Relaxed crystal structures

InBr2F (C2/m), relaxed in r2SCAN+rVV10:
{"group": "C2/m", "cell": {"a": 6.769, "b": 10.487, "c": 6.668, "beta": 108.02}, "sites": [["In", "4g", 0, 0.162, 0], ["Br", "8j", 0.2404, 0.1726, 0.7498], ["F", "4i", 0.1558, 0, 0.1677]]}

InCl3 (C2/m), relaxed in r2SCAN+rVV10:
{"group": "C2/m", "cell": {"a": 6.413, "b": 11.092, "c": 6.276, "beta": 109.52}, "sites": [["In", "4g", 0, 0.1664, 0], ["Cl", "8j", 0.2458, 0.1751, 0.7579], ["Cl", "4i", 0.2269, 0, 0.2458]]}

YInF6 (R-3), relaxed in r2SCAN+rVV10:
{"group": "R-3", "cell": {"a": 5.282, "c": 15.244}, "sites": [["In", "3a", 0, 0, 0], ["Y", "3b", 0, 0, 0.5], ["F", "18f", 0.0182, 0.3233, 0.0813]]}

LuInF6 (R-3), relaxed in r2SCAN+rVV10:
{"group": "R-3", "cell": {"a": 5.249, "c": 15.012}, "sites": [["In", "3a", 0, 0, 0], ["Lu", "3b", 0, 0, 0.5], ["F", "18f", 0.0212, 0.3272, 0.0823]]}

ScInF6 (R-3), relaxed in r2SCAN+rVV10:
{"group": "R-3", "cell": {"a": 5.18, "c": 14.442}, "sites": [["In", "3a", 0, 0, 0], ["Sc", "3b", 0, 0, 0.5], ["F", "18f", 0.0338, 0.3389, 0.0846]]}

InAlF6 (R-3), relaxed in r2SCAN+rVV10:
{"group": "R-3", "cell": {"a": 4.95, "c": 13.521}, "sites": [["In", "3a", 0, 0, 0], ["Al", "3b", 0, 0, 0.5], ["F", "18f", 0.0457, 0.3614, 0.0893]]}

ScInF6 (P312), relaxed in r2SCAN+rVV10:
{"group": "P312", "cell": {"a": 5.627, "c": 4.678}, "sites": [["In", "1a", 0, 0, 0], ["Sc", "1c", "1/3", "2/3", 0], ["F", "6l", 0.2901, 0.341, 0.2289]]}
